Relaxed structures from a DFT study of W on Ti's site in TiO2 (P42/mnm)

They can include metastable forms, forms that only their symmetry keeps from distorting, and reference structures, such as a clean host or a free molecule. Many lattices were held, and may come from another functional. Learned potentials proposed many of the starting structures, and made any amorphous part.

A supercell with the defect (96 O, 47 Ti and 1 W atoms, charge +2), relaxed in r2SCAN:
144
Lattice="0 9.1924 8.8595 9.1924 0 -8.8595 0 9.1924 -8.8595" pbc="T T T"
O 7.804 7.806 -14.779
O 8.292 5.495 -13.289
Ti 6.904 6.901 -13.268
O 5.498 8.292 -13.288
O 8.301 10.092 -13.29
O 7.796 7.794 -11.813
Ti 4.606 9.197 -11.812
Ti 9.185 9.184 -11.764
O 5.999 10.593 -11.817
O 7.793 12.39 -11.812
O 8.29 5.491 -10.338
Ti 6.886 6.882 -10.329
O 5.495 8.289 -10.337
O 3.699 10.099 -10.333
O 8.291 10.085 -10.334
Ti 6.885 11.493 -10.334
O 5.496 12.895 -10.336
O 8.292 14.698 -10.333
O 7.783 3.2 -8.859
Ti 9.185 4.581 -8.86
O 5.989 5.984 -8.86
O 3.201 7.784 -8.859
O 7.791 7.787 -8.859
W 0.018 9.208 -8.859
Ti 4.591 9.187 -8.859
Ti 9.186 9.185 -8.859
O 1.376 10.564 -8.86
O 5.998 10.592 -8.86
O 3.198 12.387 -8.859
O 7.792 12.388 -8.859
Ti 4.619 13.81 -8.859
Ti 9.182 13.788 -8.859
O 8.299 0.899 -7.434
Ti 6.84 2.338 -7.381
O 5.485 3.699 -7.38
O 3.701 5.485 -7.381
O 8.29 5.492 -7.38
Ti 2.342 6.84 -7.382
Ti 6.886 6.883 -7.39
O 0.897 8.296 -7.433
O 5.493 8.289 -7.381
O 3.697 10.098 -7.386
O 8.29 10.085 -7.385
Ti 6.883 11.492 -7.384
O 5.495 12.895 -7.383
O 8.292 14.695 -7.386
Ti 6.88 16.075 -7.35
Ti 2.348 11.538 -7.347
Ti 9.185 9.184 -5.955
O 6.004 1.398 -5.908
O 3.195 3.197 -5.898
O 7.796 3.189 -5.914
Ti 4.589 4.589 -5.875
O 1.397 6.001 -5.909
O 5.992 5.993 -5.901
O 3.188 7.794 -5.913
O 7.794 7.796 -5.905
Ti 4.598 9.193 -5.907
O 1.393 10.586 -5.927
O 5.996 10.591 -5.902
O 3.199 12.394 -5.899
O 7.792 12.387 -5.906
Ti 4.604 13.797 -5.918
O 5.999 15.192 -5.909
Ti 0.006 9.2 -5.812
Ti 6.901 6.903 -4.451
Ti 6.899 2.318 -4.429
O 5.497 3.703 -4.425
O 3.701 5.496 -4.425
O 8.292 5.499 -4.43
Ti 2.312 6.893 -4.429
O 0.897 8.299 -4.431
O 5.494 8.292 -4.429
O 3.689 10.089 -4.43
O 8.299 10.09 -4.428
Ti 2.275 11.472 -4.407
Ti 6.892 11.504 -4.431
O 0.895 12.886 -4.428
O 5.495 12.893 -4.434
O 3.704 14.69 -4.434
Ti 2.318 16.091 -4.429
O 3.201 3.2 -2.959
Ti 0 4.594 -2.952
O 1.4 5.994 -2.958
O 3.192 7.792 -2.952
Ti 4.59 9.193 -2.953
O 1.391 10.588 -2.951
O 6.001 10.589 -2.951
O 3.193 12.391 -2.96
Ti 0.003 13.795 -2.952
Ti 4.59 13.781 -2.984
O 1.399 15.197 -2.951
O 5.995 15.184 -2.959
Ti 4.604 4.604 -2.941
O 5.997 6.001 -2.95
O 7.802 7.807 -2.939
O 7.794 12.379 -2.945
O 3.191 16.988 -2.945
Ti 2.35 2.344 -1.512
O 0.906 3.694 -1.472
O 3.7 5.494 -1.476
Ti 2.296 6.878 -1.474
Ti 6.878 6.885 -1.51
O 0.892 8.29 -1.475
O 5.498 8.293 -1.473
O 3.693 10.094 -1.478
Ti 2.293 11.492 -1.47
Ti 6.838 11.528 -1.478
O 0.899 12.892 -1.478
O 5.484 12.889 -1.479
O 3.702 14.679 -1.478
Ti 2.344 16.034 -1.478
O 8.298 10.09 -1.425
O 0.897 17.489 -1.426
O 1.399 5.996 0.001
O 6.004 6.007 0
O 3.191 7.793 0
O 7.824 7.828 0.001
Ti 4.585 9.184 0
O 1.395 10.591 0
O 5.99 10.598 0.001
O 3.197 12.393 0.001
Ti 4.59 13.78 0
O 1.406 15.185 0
O 0.907 3.696 1.473
O 3.702 5.495 1.476
Ti 2.298 6.881 1.475
O 0.893 8.291 1.476
O 5.5 8.293 1.473
O 3.695 10.094 1.479
Ti 2.295 11.491 1.47
O 0.899 12.89 1.478
Ti 0.005 4.602 2.953
O 1.402 5.996 2.959
O 3.196 7.794 2.953
Ti 4.598 9.195 2.952
O 1.393 10.586 2.951
Ti 0.002 13.788 2.954
O 0.899 8.3 4.431
O 3.693 10.089 4.43
Ti 2.279 11.468 4.408
O 0.895 12.882 4.43
Ti 0.006 9.2 5.813
O 1.395 10.584 5.927
